Relaxed structures from a DFT study of bis(cyclopentadienyl)ruthenium adsorbed on chlorinated monoclinic HfO2(-111), with 2.3 terminal Cl and 6.9 bridging Cl per nm²

They can include metastable forms and reference structures, such as a clean host or a free molecule. Learned potentials proposed many of the starting structures, and made any amorphous part.

A slab (C10Cl24H10Hf36O60Ru), relaxed in r2SCAN+rVV10 with the first 42 atoms held:
141
Lattice="11.8704 0 0 -4.9449 11.0328 0 0 0 32.5" pbc="T T F"
Cl 4.512 2.11 6
Cl -1.092 5.788 6.001
Cl 5.172 9.465 6
Cl -0.351 2.509 6.469
Cl 5.913 6.187 6.468
Cl 0.31 9.863 6.469
Cl 7.944 3.608 6.684
Cl 2.34 7.286 6.684
Cl -3.265 10.963 6.684
Cl 7.888 0.628 6.99
Cl 2.283 4.305 6.99
Cl -3.322 7.982 6.99
O 10.39 0.469 8.192
Hf 9.594 2.335 8.177
O 4.785 4.146 8.191
Hf 3.989 6.012 8.177
O -0.821 7.824 8.192
Hf -1.616 9.69 8.177
Hf 3.752 2.41 8.281
Hf -1.853 6.087 8.281
Hf 4.412 9.765 8.281
O 4.139 0.48 8.472
O -1.466 4.158 8.473
O 4.799 7.835 8.473
Hf 6.124 0.074 8.667
Hf 0.519 3.752 8.666
Hf 6.784 7.429 8.666
O 1.78 2.051 8.759
O 8.045 5.728 8.76
O 2.44 9.406 8.759
Hf 0.452 0.42 8.874
Hf 6.717 4.098 8.874
Hf 1.112 7.775 8.874
O 5.896 2.092 9.122
O 0.29 5.77 9.122
O 6.556 9.447 9.122
O -0.585 2.196 9.509
O 5.68 5.873 9.509
O 0.076 9.551 9.509
O 8.383 2.891 9.671
O 2.778 6.569 9.671
O -2.828 10.246 9.671
O 3.76 2.921 10.388
O -1.845 6.599 10.387
O 4.42 10.277 10.389
O 6.624 0.19 10.748
O 1.019 3.868 10.747
O 7.284 7.546 10.747
O 0.23 0.289 10.985
O 6.494 3.965 10.986
O 0.89 7.645 10.985
Hf 5.438 2.033 11.284
Hf -0.167 5.71 11.283
Hf 6.098 9.387 11.283
O 4.851 7.765 11.448
O 4.192 0.409 11.45
O -1.414 4.087 11.451
Hf -0.273 2.315 11.622
Hf 5.992 5.993 11.622
Hf 0.387 9.67 11.623
Hf 8.527 3.476 11.667
Hf 2.923 7.155 11.667
Hf -2.682 10.833 11.666
O 9.672 1.69 11.83
O 4.067 5.369 11.829
O -1.538 9.047 11.83
Hf 8.429 0.061 11.982
Hf 2.824 3.74 11.981
Hf -2.781 7.416 11.98
O 1.754 1.82 12.295
O 8.02 5.497 12.292
O 2.415 9.175 12.297
O 7.239 1.906 12.517
O 1.633 5.586 12.515
O -3.972 9.265 12.514
O 4.495 2.841 12.885
O -1.109 6.52 12.882
O 5.157 10.196 12.885
O -0.124 2.905 13.643
O 6.139 6.584 13.638
O 0.537 10.261 13.644
O 8.845 3.583 13.751
O 3.241 7.264 13.75
O -2.363 10.944 13.751
O 7.976 -0.001 14.147
O 2.371 3.679 14.146
O -3.234 7.357 14.142
Hf 1.548 1.68 14.411
Hf 7.81 5.356 14.411
Hf 2.208 9.03 14.414
O 0.209 0.063 14.504
O 6.472 3.731 14.504
O 0.865 7.414 14.504
Hf 7.731 2.021 14.571
Hf 2.126 5.702 14.569
Hf -3.479 9.379 14.566
O 9.715 1.621 14.816
O 4.11 5.3 14.813
O -1.496 8.979 14.814
Hf 4.501 3.37 14.993
Hf -1.108 7.047 14.99
Hf 5.162 10.721 14.989
O 3.462 1.63 15.122
Hf -1.356 3.443 15.137
O -2.143 5.307 15.113
Hf 4.916 7.118 15.142
O 4.123 8.982 15.121
Hf -0.694 10.799 15.138
Cl 5.987 1.466 16.268
Cl 0.378 5.143 16.263
Cl 6.648 8.825 16.252
Cl 0.314 2.167 16.607
Cl 6.592 5.849 16.586
Cl 0.971 9.522 16.609
Cl 8.591 3.261 16.816
Cl 2.967 6.938 16.799
Cl -2.62 10.613 16.817
Cl 3.798 3.671 17.296
Cl -1.818 7.338 17.292
Cl 4.45 11.019 17.295
H 4.881 8.629 19.058
C 5.51 7.794 19.331
H 7.569 8.689 19.333
C 6.934 7.829 19.481
H 4.054 6.104 19.578
C 5.072 6.46 19.613
C 6.222 5.676 19.934
C 7.372 6.52 19.852
H 8.395 6.222 20.022
H 6.22 4.625 20.181
Ru 6.027 7.29 21.383
H 4.46 9.469 22.536
C 5.105 8.649 22.812
H 7.14 9.584 22.812
C 6.525 8.71 22.957
H 3.673 6.947 23.08
C 4.688 7.313 23.1
C 6.986 7.411 23.334
C 5.851 6.548 23.422
H 8.01 7.133 23.524
H 5.868 5.503 23.69

A slab (C10Cl24H10Hf36O60Ru), relaxed in r2SCAN+rVV10 with the first 42 atoms held:
141
Lattice="11.8704 0 0 -4.9449 11.0328 0 0 0 32.5" pbc="T T F"
Cl 4.512 2.11 6
Cl -1.092 5.788 6.001
Cl 5.172 9.465 6
Cl -0.351 2.509 6.469
Cl 5.913 6.187 6.468
Cl 0.31 9.863 6.469
Cl 7.944 3.608 6.684
Cl 2.34 7.286 6.684
Cl -3.265 10.963 6.684
Cl 7.888 0.628 6.99
Cl 2.283 4.305 6.99
Cl -3.322 7.982 6.99
O 10.39 0.469 8.192
Hf 9.594 2.335 8.177
O 4.785 4.146 8.191
Hf 3.989 6.012 8.177
O -0.821 7.824 8.192
Hf -1.616 9.69 8.177
Hf 3.752 2.41 8.281
Hf -1.853 6.087 8.281
Hf 4.412 9.765 8.281
O 4.139 0.48 8.472
O -1.466 4.158 8.473
O 4.799 7.835 8.473
Hf 6.124 0.074 8.667
Hf 0.519 3.752 8.666
Hf 6.784 7.429 8.666
O 1.78 2.051 8.759
O 8.045 5.728 8.76
O 2.44 9.406 8.759
Hf 0.452 0.42 8.874
Hf 6.717 4.098 8.874
Hf 1.112 7.775 8.874
O 5.896 2.092 9.122
O 0.29 5.77 9.122
O 6.556 9.447 9.122
O -0.585 2.196 9.509
O 5.68 5.873 9.509
O 0.076 9.551 9.509
O 8.383 2.891 9.671
O 2.778 6.569 9.671
O -2.828 10.246 9.671
O 3.76 2.921 10.388
O -1.847 6.599 10.388
O 4.42 10.276 10.388
O 6.624 0.191 10.748
O 1.019 3.867 10.746
O 7.284 7.545 10.747
O 0.23 0.289 10.985
O 6.495 3.967 10.985
O 0.889 7.644 10.985
Hf 5.439 2.032 11.284
Hf -0.167 5.709 11.282
Hf 6.099 9.387 11.283
O 4.192 0.409 11.451
O -1.414 4.086 11.451
O 4.852 7.765 11.451
Hf -0.273 2.315 11.622
Hf 5.992 5.993 11.623
Hf 0.387 9.67 11.623
Hf 8.527 3.477 11.668
Hf 2.922 7.155 11.666
Hf -2.683 10.832 11.667
O 9.672 1.692 11.828
O 4.067 5.368 11.828
O -1.539 9.046 11.829
Hf 8.428 0.062 11.981
Hf 2.825 3.738 11.981
Hf -2.782 7.416 11.982
O 1.755 1.819 12.296
O 8.019 5.497 12.297
O 2.414 9.175 12.295
O 7.238 1.909 12.518
O 1.633 5.584 12.513
O -3.972 9.263 12.517
O 4.497 2.84 12.885
O -1.111 6.518 12.881
O 5.157 10.2 12.883
O -0.122 2.906 13.643
O 6.141 6.583 13.643
O 0.535 10.258 13.644
O 3.241 7.262 13.747
O 8.843 3.586 13.752
O -2.365 10.942 13.752
O 7.974 0 14.143
O 2.373 3.677 14.145
O -3.237 7.356 14.149
Hf 1.547 1.677 14.412
Hf 7.812 5.355 14.414
Hf 2.206 9.031 14.412
O 0.207 0.059 14.505
O 6.472 3.737 14.513
O 0.867 7.412 14.501
Hf 7.731 2.021 14.574
Hf 2.128 5.699 14.566
Hf -3.48 9.379 14.573
O 9.716 1.623 14.805
O 4.114 5.299 14.809
O -1.495 8.976 14.81
Hf 4.499 3.367 14.993
Hf -1.102 7.046 14.988
Hf 5.158 10.724 14.985
O 3.459 1.628 15.126
Hf -1.354 3.443 15.136
O -2.142 5.307 15.117
Hf 4.912 7.121 15.138
O 4.124 8.982 15.109
Hf -0.696 10.797 15.141
Cl 5.983 1.468 16.268
Cl 0.386 5.128 16.256
Cl 6.636 8.835 16.267
Cl 0.304 2.153 16.61
Cl 6.586 5.858 16.612
Cl 0.975 9.524 16.607
Cl 8.59 3.262 16.812
Cl 2.964 6.939 16.79
Cl -2.619 10.599 16.816
Cl 3.795 3.676 17.294
Cl -1.762 7.333 17.296
Cl 4.393 11.025 17.271
H 7.859 7.94 18.741
H 6.673 10.38 18.884
H 4.578 6.251 19.099
H 3.447 8.72 19.075
C 7.64 8.497 19.638
C 7.026 9.786 19.714
C 3.781 8.175 19.945
C 4.389 6.88 19.955
Ru 5.789 8.341 20.777
C 7.943 8.073 20.968
C 6.948 10.156 21.091
H 8.419 7.144 21.242
C 4.681 6.541 21.311
C 3.696 8.632 21.296
H 11.481 0.043 21.477
H 3.281 9.573 21.62
H 5.139 5.625 21.651
C 7.515 9.098 21.866
C 4.252 7.622 22.14
H 7.607 9.078 22.941
H 4.331 7.667 23.215

A slab (C10Cl24H10Hf36O60Ru), relaxed in r2SCAN+rVV10 with the first 42 atoms held:
141
Lattice="11.8704 0 0 -4.9449 11.0328 0 0 0 32.5" pbc="T T F"
Cl 4.512 2.11 6
Cl -1.092 5.788 6.001
Cl 5.172 9.465 6
Cl -0.351 2.509 6.469
Cl 5.913 6.187 6.468
Cl 0.31 9.863 6.469
Cl 7.944 3.608 6.684
Cl 2.34 7.286 6.684
Cl -3.265 10.963 6.684
Cl 7.888 0.628 6.99
Cl 2.283 4.305 6.99
Cl -3.322 7.982 6.99
O 10.39 0.469 8.192
Hf 9.594 2.335 8.177
O 4.785 4.146 8.191
Hf 3.989 6.012 8.177
O -0.821 7.824 8.192
Hf -1.616 9.69 8.177
Hf 3.752 2.41 8.281
Hf -1.853 6.087 8.281
Hf 4.412 9.765 8.281
O 4.139 0.48 8.472
O -1.466 4.158 8.473
O 4.799 7.835 8.473
Hf 6.124 0.074 8.667
Hf 0.519 3.752 8.666
Hf 6.784 7.429 8.666
O 1.78 2.051 8.759
O 8.045 5.728 8.76
O 2.44 9.406 8.759
Hf 0.452 0.42 8.874
Hf 6.717 4.098 8.874
Hf 1.112 7.775 8.874
O 5.896 2.092 9.122
O 0.29 5.77 9.122
O 6.556 9.447 9.122
O -0.585 2.196 9.509
O 5.68 5.873 9.509
O 0.076 9.551 9.509
O 8.383 2.891 9.671
O 2.778 6.569 9.671
O -2.828 10.246 9.671
O 3.76 2.922 10.388
O -1.845 6.598 10.388
O 4.42 10.276 10.389
O 6.625 0.189 10.748
O 1.019 3.869 10.747
O 7.284 7.545 10.747
O 0.229 0.288 10.985
O 6.495 3.966 10.985
O 0.89 7.644 10.985
Hf 5.438 2.033 11.284
Hf -0.167 5.71 11.283
Hf 6.099 9.387 11.284
O -1.414 4.087 11.45
O 4.192 0.409 11.451
O 4.852 7.764 11.452
Hf -0.273 2.316 11.622
Hf 5.992 5.992 11.623
Hf 0.388 9.67 11.622
Hf 8.527 3.476 11.668
Hf 2.922 7.153 11.668
Hf -2.683 10.832 11.666
O 9.672 1.69 11.829
O 4.067 5.369 11.829
O -1.538 9.046 11.826
Hf 8.429 0.061 11.982
Hf 2.823 3.74 11.982
Hf -2.782 7.418 11.98
O 1.755 1.821 12.29
O 8.019 5.497 12.296
O 2.416 9.174 12.296
O 7.238 1.908 12.517
O 1.632 5.586 12.518
O -3.971 9.263 12.516
O 4.497 2.845 12.883
O -1.109 6.522 12.883
O 5.156 10.195 12.885
O -0.126 2.905 13.639
O 6.139 6.579 13.645
O 0.542 10.265 13.64
O -2.366 10.941 13.749
O 8.846 3.584 13.751
O 3.24 7.263 13.754
O 7.979 0.001 14.147
O 2.369 3.679 14.145
O -3.237 7.355 14.14
Hf 1.548 1.678 14.407
Hf 7.812 5.354 14.412
Hf 2.209 9.033 14.411
O 0.208 0.052 14.505
O 6.473 3.734 14.509
O 0.869 7.417 14.505
Hf 7.734 2.023 14.571
Hf 2.121 5.699 14.575
Hf -3.476 9.375 14.573
O 9.719 1.623 14.817
O 4.106 5.299 14.816
O -1.489 8.979 14.795
Hf 4.501 3.369 14.992
Hf -1.106 7.045 14.985
Hf 5.162 10.724 14.992
O 3.466 1.629 15.11
Hf -1.349 3.445 15.142
O -2.143 5.305 15.113
Hf 4.908 7.12 15.139
O 4.12 8.985 15.125
Hf -0.693 10.798 15.131
Cl 5.99 1.458 16.264
Cl 0.371 5.159 16.269
Cl 6.645 8.82 16.265
Cl 0.334 2.173 16.585
Cl 6.576 5.842 16.608
Cl 0.964 9.513 16.608
Cl 8.59 3.258 16.814
Cl 2.985 6.929 16.82
Cl -2.617 10.619 16.81
Cl 3.801 3.653 17.295
Cl -1.896 7.37 17.256
Cl 4.465 11.025 17.299
H -2.048 5.118 19.416
H 10.695 2.56 19.488
C -0.557 3.444 19.536
C -1.02 4.798 19.497
C 0.87 3.47 19.634
C 0.12 5.657 19.576
H 0.1 6.736 19.56
H 1.521 2.61 19.668
C 1.288 4.836 19.657
H 2.308 5.183 19.714
Ru 0.015 4.444 21.379
H 9.574 5.118 23.038
H 10.447 2.567 23.094
C -0.805 3.45 23.134
C -1.267 4.801 23.104
C 0.62 3.473 23.231
C -0.128 5.659 23.182
H -0.146 6.738 23.185
H 1.266 2.61 23.278
C 1.039 4.838 23.259
H 2.057 5.188 23.333

A slab (C10Cl24H10Hf36O60Ru), relaxed in r2SCAN+rVV10 with the first 42 atoms held:
141
Lattice="11.8704 0 0 -4.9449 11.0328 0 0 0 32.5" pbc="T T F"
Cl 4.512 2.11 6
Cl -1.092 5.788 6.001
Cl 5.172 9.465 6
Cl -0.351 2.509 6.469
Cl 5.913 6.187 6.468
Cl 0.31 9.863 6.469
Cl 7.944 3.608 6.684
Cl 2.34 7.286 6.684
Cl -3.265 10.963 6.684
Cl 7.888 0.628 6.99
Cl 2.283 4.305 6.99
Cl -3.322 7.982 6.99
O 10.39 0.469 8.192
Hf 9.594 2.335 8.177
O 4.785 4.146 8.191
Hf 3.989 6.012 8.177
O -0.821 7.824 8.192
Hf -1.616 9.69 8.177
Hf 3.752 2.41 8.281
Hf -1.853 6.087 8.281
Hf 4.412 9.765 8.281
O 4.139 0.48 8.472
O -1.466 4.158 8.473
O 4.799 7.835 8.473
Hf 6.124 0.074 8.667
Hf 0.519 3.752 8.666
Hf 6.784 7.429 8.666
O 1.78 2.051 8.759
O 8.045 5.728 8.76
O 2.44 9.406 8.759
Hf 0.452 0.42 8.874
Hf 6.717 4.098 8.874
Hf 1.112 7.775 8.874
O 5.896 2.092 9.122
O 0.29 5.77 9.122
O 6.556 9.447 9.122
O -0.585 2.196 9.509
O 5.68 5.873 9.509
O 0.076 9.551 9.509
O 8.383 2.891 9.671
O 2.778 6.569 9.671
O -2.828 10.246 9.671
O 3.76 2.92 10.388
O -1.847 6.599 10.389
O 4.42 10.276 10.388
O 6.624 0.191 10.748
O 1.019 3.867 10.747
O 7.284 7.545 10.747
O 0.229 0.289 10.985
O 6.495 3.967 10.986
O 0.889 7.644 10.985
Hf 5.439 2.032 11.284
Hf -0.167 5.71 11.283
Hf 6.099 9.387 11.283
O 4.192 0.409 11.452
O -1.413 4.087 11.452
O 4.852 7.764 11.451
Hf -0.273 2.315 11.622
Hf 5.992 5.993 11.624
Hf 0.387 9.67 11.623
Hf 8.527 3.477 11.668
Hf 2.922 7.155 11.667
Hf -2.683 10.831 11.668
O 9.672 1.692 11.828
O 4.067 5.368 11.828
O -1.539 9.046 11.828
Hf 8.428 0.063 11.98
Hf 2.824 3.739 11.981
Hf -2.782 7.416 11.983
O 1.755 1.818 12.296
O 8.019 5.498 12.298
O 2.415 9.174 12.294
O 7.238 1.909 12.518
O 1.634 5.585 12.514
O -3.973 9.262 12.518
O 4.498 2.842 12.884
O -1.109 6.52 12.882
O 5.156 10.199 12.883
O -0.12 2.905 13.642
O 6.142 6.583 13.645
O 0.535 10.256 13.643
O 3.241 7.262 13.749
O 8.843 3.586 13.752
O -2.366 10.939 13.751
O 7.974 0 14.141
O 2.373 3.677 14.144
O -3.237 7.356 14.15
Hf 1.547 1.676 14.412
Hf 7.813 5.355 14.415
Hf 2.206 9.031 14.411
O 0.207 0.058 14.505
O 6.474 3.737 14.514
O 0.869 7.411 14.504
Hf 7.732 2.021 14.575
Hf 2.129 5.698 14.569
Hf -3.481 9.378 14.575
O 9.718 1.623 14.8
O 4.115 5.299 14.808
O -1.495 8.975 14.81
Hf 4.5 3.368 14.991
Hf -1.102 7.046 14.989
Hf 5.157 10.724 14.984
O 3.462 1.627 15.117
Hf -1.353 3.443 15.135
O -2.141 5.307 15.114
Hf 4.912 7.121 15.14
O 4.123 8.983 15.112
Hf -0.695 10.797 15.139
Cl 5.983 1.467 16.267
Cl 0.385 5.131 16.259
Cl 6.634 8.839 16.274
Cl 0.304 2.154 16.61
Cl 6.587 5.86 16.613
Cl 0.976 9.521 16.607
Cl 8.589 3.264 16.809
Cl 2.974 6.931 16.8
Cl -2.617 10.605 16.812
Cl 9.321 0.002 17.262
Cl 3.791 3.674 17.289
Cl -1.779 7.332 17.294
H 7.985 8.183 18.843
H 6.704 10.576 18.794
H 3.536 8.78 18.97
H 4.762 6.372 19.215
C 7.712 8.783 19.697
C 7.047 10.048 19.671
C 3.858 8.315 19.889
C 4.517 7.052 20.017
Ru 5.825 8.625 20.779
C 6.904 10.499 21.019
C 7.98 8.453 21.06
C 3.703 8.867 21.197
H 11.388 0.39 21.331
C 4.769 6.826 21.406
H -3.391 7.563 21.409
H 3.238 9.812 21.433
H 5.251 5.96 21.831
C 7.481 9.513 21.877
C 4.265 7.947 22.134
H 7.534 9.562 22.954
H 4.3 8.075 23.205

A slab (C10Cl24H10Hf36O60Ru), relaxed in r2SCAN+rVV10 with the first 42 atoms held:
141
Lattice="11.8704 0 0 -4.9449 11.0328 0 0 0 32.5" pbc="T T F"
Cl 4.512 2.11 6
Cl -1.092 5.788 6.001
Cl 5.172 9.465 6
Cl -0.351 2.509 6.469
Cl 5.913 6.187 6.468
Cl 0.31 9.863 6.469
Cl 7.944 3.608 6.684
Cl 2.34 7.286 6.684
Cl -3.265 10.963 6.684
Cl 7.888 0.628 6.99
Cl 2.283 4.305 6.99
Cl -3.322 7.982 6.99
O 10.39 0.469 8.192
Hf 9.594 2.335 8.177
O 4.785 4.146 8.191
Hf 3.989 6.012 8.177
O -0.821 7.824 8.192
Hf -1.616 9.69 8.177
Hf 3.752 2.41 8.281
Hf -1.853 6.087 8.281
Hf 4.412 9.765 8.281
O 4.139 0.48 8.472
O -1.466 4.158 8.473
O 4.799 7.835 8.473
Hf 6.124 0.074 8.667
Hf 0.519 3.752 8.666
Hf 6.784 7.429 8.666
O 1.78 2.051 8.759
O 8.045 5.728 8.76
O 2.44 9.406 8.759
Hf 0.452 0.42 8.874
Hf 6.717 4.098 8.874
Hf 1.112 7.775 8.874
O 5.896 2.092 9.122
O 0.29 5.77 9.122
O 6.556 9.447 9.122
O -0.585 2.196 9.509
O 5.68 5.873 9.509
O 0.076 9.551 9.509
O 8.383 2.891 9.671
O 2.778 6.569 9.671
O -2.828 10.246 9.671
O 3.761 2.922 10.388
O -1.846 6.599 10.388
O 4.42 10.276 10.389
O 6.625 0.19 10.748
O 1.019 3.869 10.747
O 7.284 7.545 10.748
O 0.229 0.289 10.985
O 6.495 3.967 10.986
O 0.89 7.645 10.985
Hf 5.439 2.032 11.284
Hf -0.168 5.711 11.283
Hf 6.099 9.387 11.284
O -1.414 4.087 11.45
O 4.192 0.409 11.45
O 4.852 7.765 11.45
Hf -0.273 2.315 11.62
Hf 5.992 5.993 11.623
Hf 0.387 9.671 11.623
Hf 8.528 3.477 11.667
Hf 2.923 7.156 11.666
Hf -2.682 10.832 11.667
O 9.672 1.691 11.829
O 4.067 5.37 11.83
O -1.538 9.047 11.828
Hf 8.43 0.061 11.982
Hf 2.824 3.739 11.98
Hf -2.781 7.417 11.982
O 1.755 1.82 12.293
O 8.019 5.497 12.296
O 2.415 9.176 12.296
O 7.238 1.908 12.518
O 1.634 5.588 12.514
O -3.972 9.264 12.517
O 4.497 2.843 12.884
O -1.109 6.521 12.883
O 5.157 10.197 12.885
O -0.123 2.904 13.638
O 6.141 6.582 13.644
O 0.539 10.264 13.642
O 8.843 3.584 13.751
O 3.243 7.266 13.751
O -2.366 10.942 13.75
O 7.977 0.002 14.148
O 2.372 3.68 14.143
O -3.236 7.356 14.146
Hf 1.547 1.679 14.409
Hf 7.811 5.355 14.413
Hf 2.207 9.034 14.413
O 0.208 0.058 14.511
O 6.472 3.735 14.51
O 0.869 7.418 14.503
Hf 7.732 2.022 14.572
Hf 2.127 5.703 14.565
Hf -3.477 9.377 14.573
O 9.717 1.622 14.813
O 4.11 5.301 14.815
O -1.492 8.979 14.802
Hf 4.498 3.369 14.991
Hf -1.106 7.047 14.992
Hf 5.161 10.724 14.992
O 3.462 1.629 15.118
Hf -1.352 3.444 15.134
O -2.144 5.305 15.111
Hf 4.911 7.122 15.14
O 4.122 8.985 15.123
Hf -0.694 10.799 15.137
Cl 0.376 5.154 16.247
Cl 5.986 1.469 16.269
Cl 6.646 8.821 16.269
Cl 0.332 2.189 16.599
Cl 6.578 5.843 16.608
Cl 0.971 9.523 16.607
Cl 8.597 3.259 16.816
Cl 2.982 6.935 16.814
Cl -2.622 10.607 16.81
Cl 3.777 3.661 17.292
Cl -1.83 7.338 17.281
Cl 4.46 11.024 17.297
H -1.091 4.28 18.7
H 1.538 4.986 18.822
H -0.107 0.723 18.992
H 2.479 1.537 19.034
C -0.515 4.482 19.591
C 0.86 4.868 19.653
C 0.47 0.98 19.866
C 1.837 1.399 19.89
Ru 0.6 2.989 20.718
C -1.023 4.433 20.924
C 1.2 5.057 21.027
C -0.007 0.951 21.211
H 9.837 4.181 21.206
C 2.205 1.622 21.252
H 2.167 5.355 21.402
H 10.868 0.672 21.52
H 3.173 1.944 21.604
C 0.037 4.788 21.812
C 1.064 1.346 22.068
H -0.029 4.846 22.887
H 1.022 1.419 23.144

A slab (C10Cl24H10Hf36O60Ru), relaxed in r2SCAN+rVV10 with the first 42 atoms held:
141
Lattice="11.8704 0 0 -4.9449 11.0328 0 0 0 32.5" pbc="T T F"
Cl 4.512 2.11 6
Cl -1.092 5.788 6.001
Cl 5.172 9.465 6
Cl -0.351 2.509 6.469
Cl 5.913 6.187 6.468
Cl 0.31 9.863 6.469
Cl 7.944 3.608 6.684
Cl 2.34 7.286 6.684
Cl -3.265 10.963 6.684
Cl 7.888 0.628 6.99
Cl 2.283 4.305 6.99
Cl -3.322 7.982 6.99
O 10.39 0.469 8.192
Hf 9.594 2.335 8.177
O 4.785 4.146 8.191
Hf 3.989 6.012 8.177
O -0.821 7.824 8.192
Hf -1.616 9.69 8.177
Hf 3.752 2.41 8.281
Hf -1.853 6.087 8.281
Hf 4.412 9.765 8.281
O 4.139 0.48 8.472
O -1.466 4.158 8.473
O 4.799 7.835 8.473
Hf 6.124 0.074 8.667
Hf 0.519 3.752 8.666
Hf 6.784 7.429 8.666
O 1.78 2.051 8.759
O 8.045 5.728 8.76
O 2.44 9.406 8.759
Hf 0.452 0.42 8.874
Hf 6.717 4.098 8.874
Hf 1.112 7.775 8.874
O 5.896 2.092 9.122
O 0.29 5.77 9.122
O 6.556 9.447 9.122
O -0.585 2.196 9.509
O 5.68 5.873 9.509
O 0.076 9.551 9.509
O 8.383 2.891 9.671
O 2.778 6.569 9.671
O -2.828 10.246 9.671
O 3.76 2.921 10.388
O -1.845 6.598 10.389
O 4.42 10.277 10.388
O 6.624 0.191 10.747
O 1.019 3.868 10.747
O 7.285 7.545 10.747
O 0.23 0.289 10.985
O 6.495 3.967 10.985
O 0.889 7.643 10.985
Hf 5.439 2.032 11.283
Hf -0.166 5.71 11.284
Hf 6.099 9.387 11.283
O 4.191 0.409 11.449
O -1.413 4.087 11.451
O 4.852 7.764 11.451
Hf -0.273 2.315 11.623
Hf 5.993 5.993 11.622
Hf 0.387 9.671 11.622
Hf 8.528 3.477 11.667
Hf 2.922 7.155 11.667
Hf -2.683 10.832 11.667
O 9.672 1.692 11.83
O 4.068 5.368 11.827
O -1.538 9.046 11.829
Hf 8.429 0.062 11.981
Hf 2.823 3.74 11.98
Hf -2.781 7.417 11.981
O 1.754 1.819 12.296
O 8.021 5.497 12.296
O 2.415 9.175 12.291
O 7.238 1.91 12.516
O 1.634 5.585 12.516
O -3.972 9.263 12.516
O 4.496 2.842 12.884
O -1.109 6.518 12.885
O 5.158 10.199 12.882
O -0.125 2.903 13.645
O 6.147 6.586 13.641
O 0.534 10.261 13.64
O 3.239 7.263 13.749
O 8.847 3.587 13.753
O -2.364 10.941 13.751
O 7.976 0.002 14.143
O 2.37 3.677 14.142
O -3.231 7.357 14.147
Hf 1.547 1.676 14.412
Hf 7.814 5.356 14.411
Hf 2.207 9.034 14.409
O 0.207 0.058 14.507
O 6.474 3.741 14.503
O 0.868 7.409 14.506
Hf 7.729 2.023 14.57
Hf 2.129 5.698 14.572
Hf -3.476 9.379 14.571
O 9.713 1.622 14.815
O 4.115 5.3 14.799
O -1.491 8.978 14.816
Hf 4.5 3.366 14.985
Hf -1.103 7.046 14.992
Hf 5.16 10.725 14.991
O 3.46 1.628 15.12
Hf -1.356 3.443 15.14
O -2.145 5.308 15.126
Hf 4.912 7.121 15.132
O 4.125 8.984 15.109
Hf -0.689 10.799 15.144
Cl 5.98 1.479 16.258
Cl 0.381 5.142 16.265
Cl 6.647 8.815 16.262
Cl 0.312 2.164 16.609
Cl 6.573 5.838 16.608
Cl 0.995 9.532 16.588
Cl 8.59 3.252 16.82
Cl 2.988 6.941 16.81
Cl -2.628 10.608 16.809
Cl 3.736 3.688 17.267
Cl -1.799 7.347 17.3
Cl 4.455 11.01 17.293
H 3.537 1.303 19.182
C 4.529 0.93 19.384
H 5.759 2.802 19.42
C 5.71 1.728 19.514
H -0.711 9.743 19.52
C -0.046 10.593 19.568
C 6.81 0.851 19.768
C 1.364 10.546 19.806
H 7.839 1.144 19.901
H 1.95 9.655 19.969
Ru 5.352 0.673 21.38
H 2.935 1.609 22.723
C 3.93 1.244 22.926
H 5.156 3.118 22.967
C 5.106 2.044 23.054
H -1.308 10.062 23.078
C -0.643 10.91 23.113
C 6.206 1.171 23.321
C 0.763 10.866 23.358
H 7.231 1.471 23.472
H 1.347 9.977 23.541
